Relaxed structures: Im-3m Li(111) on P6/mmm YGa2(11-20)

3 cells of Li(111) on 2 of YGa2(11-20), with [11-2] along [0001]; the film is strained by −2.1% and −3.4% in the plane and +1.7% along its normal. The learned potential PET-MAD placed the film on the substrate, for up to three pairs of terminations. DFT then relaxed up to 6 Å on each side of the interface, with the rest of the substrate held and the rest of the film rigid, and the same atoms of each slab alone.

The interface (Ga24Li36Y12), relaxed in r2SCAN+rVV10:
72
Lattice="-8.2213 0 0 -4.1106 -7.2119 0 0 0 38.4" pbc="T T F"
Ga -10.28 -5.949 7.649
Ga -6.169 -5.949 7.649
Ga -6.167 -1.272 7.646
Ga -2.056 -1.272 7.646
Y -8.221 -3.608 7.944
Y -4.11 -3.608 7.944
Ga -10.284 -4.843 9.909
Ga -6.174 -4.843 9.909
Ga -6.169 -2.367 9.912
Ga -2.058 -2.367 9.912
Y -8.22 0 9.92
Y -4.109 0 9.92
Ga -10.275 -6.003 12.042
Ga -6.164 -6.003 12.042
Y -8.221 -3.607 12.023
Y -4.11 -3.607 12.023
Ga -6.166 -1.207 12.043
Ga -2.055 -1.207 12.043
Y -4.116 -7.207 14.111
Ga -10.286 -4.801 14.133
Ga -6.185 -4.797 14.135
Ga -6.154 -2.409 14.132
Ga -2.05 -2.409 14.135
Y -4.11 0 14.126
Ga -10.263 -5.976 16.235
Ga -6.177 -5.971 16.241
Y -8.234 -3.61 16.241
Y -4.113 -3.603 16.243
Ga -6.176 -1.239 16.239
Ga -2.065 -1.226 16.233
Y -4.104 -7.169 18.08
Y -4.133 -0.015 18.122
Ga -10.367 -4.866 18.486
Ga -6.152 -4.914 18.508
Ga -6.301 -2.34 18.474
Ga -1.916 -2.288 18.48
Li -4.167 -3.402 19.391
Li -8.245 -3.829 19.499
Li -6.396 -6.645 20.608
Li -8.275 -1.558 20.702
Li -5.705 -1.076 20.695
Li -3.485 -5.562 20.761
Li -2.584 -2.198 21.063
Li -9.152 -5.671 21.207
Li -6.101 -3.889 21.459
Li -4.721 -6.776 22.882
Li -8.902 -3.446 22.921
Li -4.208 -1.103 22.938
Li -3.565 -3.949 23.384
Li -7.011 -1.45 23.504
Li -7.311 -5.894 23.595
Li -10.127 -6.118 24.462
Li -5.998 -3.735 24.741
Li -1.91 -1.45 24.688
Li -4.663 -6.178 25.766
Li -8.774 -3.774 25.766
Li -4.663 -1.37 25.766
Li -7.41 -6.179 26.663
Li -3.299 -3.775 26.663
Li -7.41 -1.371 26.663
Li -10.157 -6.178 27.789
Li -6.046 -3.774 27.789
Li -1.936 -1.37 27.789
Li -4.681 -6.179 28.819
Li -8.792 -3.775 28.819
Li -4.681 -1.371 28.819
Li -7.431 -6.177 29.527
Li -3.32 -3.773 29.527
Li -7.431 -1.369 29.527
Li -10.181 -6.178 30.887
Li -6.071 -3.774 30.887
Li -1.96 -1.37 30.887

The strained slab of Im-3m Li(111) alone (Li36), relaxed in r2SCAN+rVV10:
36
Lattice="-8.2213 0 0 -4.1106 -7.2119 0 0 0 25.6" pbc="T T F"
Li -4.619 -6.2 7.152
Li -8.729 -3.796 7.152
Li -4.619 -1.392 7.152
Li -7.367 -6.205 8.451
Li -3.257 -3.801 8.451
Li -7.367 -1.397 8.451
Li -10.118 -6.203 9.176
Li -6.008 -3.799 9.176
Li -1.897 -1.395 9.176
Li -4.644 -6.204 10.23
Li -8.755 -3.8 10.23
Li -4.644 -1.396 10.23
Li -7.388 -6.214 11.289
Li -3.278 -3.81 11.289
Li -7.388 -1.406 11.289
Li -10.137 -6.215 12.216
Li -6.026 -3.811 12.216
Li -1.916 -1.407 12.216
Li -4.663 -6.211 13.328
Li -8.774 -3.807 13.328
Li -4.663 -1.403 13.328
Li -7.41 -6.211 14.224
Li -3.299 -3.807 14.224
Li -7.41 -1.403 14.224
Li -10.157 -6.21 15.35
Li -6.046 -3.806 15.35
Li -1.935 -1.403 15.35
Li -4.681 -6.212 16.381
Li -8.792 -3.808 16.381
Li -4.681 -1.403 16.381
Li -7.431 -6.21 17.089
Li -3.32 -3.806 17.089
Li -7.431 -1.402 17.089
Li -10.181 -6.211 18.448
Li -6.071 -3.807 18.448
Li -1.96 -1.403 18.448
